Crystal record: Mg4As2S (P3m1)

This crystal was derived from Mg4As2Se (P-6m2; itself a randomly generated crystal) by replacing Se by S, then rearranging the As and S atoms into a pattern of space group P3m1.

PBEsol: plane-wave DFT (our DFT code), gave the structure
PET-OMat-S: machine-learned potential, relaxed for itself
PBE: plane-wave DFT (VASP), relaxed for itself

Computing times, on virtual CPUs of a shared Intel Xeon (Granite Rapids) server
Method | k-points | One run
PBEsol (our DFT code) | 8×8×2 | 4.1 min on 1 CPU
PBE (VASP) | 8×8×2 | not given
r2SCAN (VASP) | 8×8×2 | not given
HSE06 (VASP) | 5×5×1 | not given
PET-OMat-S | n/a | under 1 s on 1 CPU
One run is the wall time to compute the 14-atom cell from scratch, at fixed geometry with those k-points, plus any analysis of its bands, orbitals and charges, which differs between methods.

A machine-learned potential finds that this structure, once disturbed, distorts and gains at least 236 meV per atom. The density of states is a broadened average over interpolated bands, and can be 20% or more from the value at the Fermi level itself. The formation energy's elemental references include the S8 molecule.

The crystal is trigonal (P3m1). Its primitive cell in POSCAR format:
Mg4As2S
1.0
4.413 0 0
-2.2065 3.8217 0
0 0 21.9549
Mg As S
8 4 2
Direct
0.6667 0.3333 0.1289
0.6667 0.3333 0.6326
0.6667 0.3333 0.3692
0.6667 0.3333 0.8673
0.3333 0.6667 0.257
0.3333 0.6667 0.7386
0.3333 0.6667 0.997
0.3333 0.6667 0.5032
0.3333 0.6667 0.1069
0.3333 0.6667 0.6182
0.3333 0.6667 0.3934
0.6667 0.3333 0.2485
0.3333 0.6667 0.8839
0.6667 0.3333 0.7553

At 0 K, PBEsol finds it unstable, with imaginary vibration at the zone centre (down to 44i cm⁻¹). In PBEsol another ordering, of space group P-6m2, lies 99 meV/atom lower.

Property | PBEsol | PET-OMat-S | PBE
Formation energy (eV/atom) | −0.541 | −0.560 | −0.570
Volume per atom (Å³) | 26.45 | 27.12 | 27.28
Density of states within 0.4 eV of E_F (states/eV per atom) | 0.30 | n/a | 0.28

It has no band gap in PBEsol, and the states at the Fermi level are mainly As p.